Relaxed structures from a DFT study of Bi on Zn's site in ZnO (P63mc)

They can include metastable forms, forms that only their symmetry keeps from distorting, and reference structures, such as a clean host or a free molecule. Many lattices were held, and may come from another functional. Learned potentials proposed many of the starting structures, and made any amorphous part.

A supercell with the defect (1 Bi, 70 O and 69 Zn atoms, charge +1), relaxed in r2SCAN:
140
Lattice="0 11.2078 -5.2115 8.0885 -8.4059 -5.2115 -8.0885 -8.4059 -5.2115" pbc="T T T"
O 0.002 -3.736 -13.663
Zn -3.222 -1.863 -13.05
Zn -0.046 -7.371 -13.021
Zn 1.616 -4.661 -13.03
Zn -1.627 -4.637 -13.019
Zn -0.005 -1.881 -13.002
Zn 3.242 -1.881 -13.003
O 0.01 -13.071 -11.064
O -1.598 -10.271 -11.058
O -3.218 -7.482 -11.058
O 0.005 -7.48 -11.054
O 3.23 -7.48 -11.054
O 1.617 -4.682 -11.055
O -3.205 -1.879 -11.069
O -4.85 0.973 -11.075
O -1.607 -4.671 -11.045
O 0.006 -1.88 -11.036
O 3.23 -1.88 -11.036
O -1.62 0.93 -11.035
O 1.618 0.93 -11.04
O 4.856 0.93 -11.035
O 1.617 -10.272 -10.821
Zn -4.795 -0.894 -10.533
Zn -0.005 -14.951 -10.425
Zn -1.61 -12.141 -10.421
Zn -1.619 -6.532 -10.418
Zn 1.617 -6.537 -10.408
Zn -3.226 -3.738 -10.43
Zn 0.009 -3.744 -10.408
Zn 3.225 -3.744 -10.409
Zn -1.599 -0.935 -10.416
Zn 1.618 -0.935 -10.416
Zn 4.836 -0.936 -10.416
Zn -6.472 1.882 -10.432
Zn -3.224 1.885 -10.424
Zn 0.003 1.869 -10.426
Zn 3.233 1.868 -10.426
Zn 6.462 1.885 -10.425
Zn 1.617 -12.215 -10.335
Zn -0.059 -9.301 -10.326
O -1.6 -12.143 -8.451
O -3.216 -9.358 -8.457
O -4.833 -6.6 -8.465
O -6.472 -3.975 -8.544
O -4.666 -0.818 -8.533
O 7.903 -0.82 -8.53
O -3.2 1.912 -8.452
O 0.006 1.871 -8.451
O 3.23 1.87 -8.451
O 6.436 1.911 -8.452
O -4.856 4.67 -8.451
O -1.619 4.684 -8.455
O 4.855 4.684 -8.455
O 1.618 -12.155 -8.392
O -0.009 -9.326 -8.381
O 3.245 -9.326 -8.382
O -1.61 -6.534 -8.443
O 1.618 -6.537 -8.437
O 4.845 -6.535 -8.443
O -3.245 -3.732 -8.443
O 0.004 -3.742 -8.435
O 3.231 -3.742 -8.435
O 6.481 -3.733 -8.443
O -1.569 -0.924 -8.445
O 1.618 -0.931 -8.442
O 4.805 -0.924 -8.445
O -6.471 1.861 -8.448
O 1.618 4.681 -8.406
Zn -4.85 -10.255 -7.844
Zn -1.622 -10.291 -7.791
Zn 1.618 -10.275 -7.804
Zn 4.855 -10.291 -7.792
Zn -3.207 -7.5 -7.822
Zn 3.232 -7.452 -7.781
Zn 0.005 -7.449 -7.78
Zn -4.794 -4.769 -7.822
Zn -1.61 -4.67 -7.812
Zn 1.616 -4.674 -7.795
Zn 4.846 -4.671 -7.813
Bi -6.47 -1.88 -7.834
Zn -3.136 -1.874 -7.811
Zn 0.028 -1.878 -7.807
Zn 3.21 -1.878 -7.806
Zn 6.37 -1.875 -7.811
Zn -1.605 0.942 -7.824
Zn 1.617 0.937 -7.828
Zn 4.842 0.943 -7.821
Zn -4.806 1.035 -7.807
Zn -0.017 3.733 -7.843
Zn 3.251 3.732 -7.844
Zn -3.228 3.769 -7.808
Zn -1.635 6.543 -7.839
Zn 1.616 6.545 -7.791
O 6.467 -7.46 -5.85
O -4.864 -4.666 -5.853
O -0.032 3.715 -5.862
O 3.268 3.715 -5.862
O -1.647 6.526 -5.857
O -0.003 9.377 -5.863
O -6.471 -7.459 -5.847
O -3.231 -7.461 -5.849
O 0.004 -7.461 -5.811
O 3.232 -7.461 -5.811
O -1.623 -4.656 -5.836
O 1.617 -4.67 -5.819
O 4.858 -4.657 -5.836
O -3.255 -1.866 -5.847
O -0.002 -1.876 -5.831
O 3.238 -1.876 -5.83
O -1.635 0.924 -5.847
O 1.618 0.933 -5.85
O -3.246 3.735 -5.833
O 1.619 6.539 -5.763
Zn 1.618 4.598 -5.332
Zn -0.058 7.51 -5.32
Zn -4.848 -6.545 -5.215
Zn -1.621 -6.527 -5.217
Zn 1.618 -6.531 -5.177
Zn 4.856 -6.527 -5.217
Zn -3.243 -3.737 -5.21
Zn 0.001 -3.739 -5.193
Zn 3.235 -3.74 -5.194
Zn -1.616 -0.939 -5.218
Zn 1.617 -0.933 -5.224
Zn 4.852 -0.939 -5.217
Zn -0.008 1.846 -5.231
Zn 3.243 1.846 -5.231
Zn -3.234 1.874 -5.207
Zn -1.627 4.667 -5.219
Zn -4.794 -0.895 -5.116
O 1.618 -0.939 -3.25
O -0.02 1.806 -3.254
O -3.252 -3.736 -3.24
O 0.003 -3.736 -3.208
O 3.232 -3.736 -3.208
O -1.637 -0.952 -3.246
Zn -0.002 -1.851 -2.635
Zn -1.645 0.906 -2.613
Zn 1.616 0.92 -2.615
Zn -0.058 3.636 -2.607
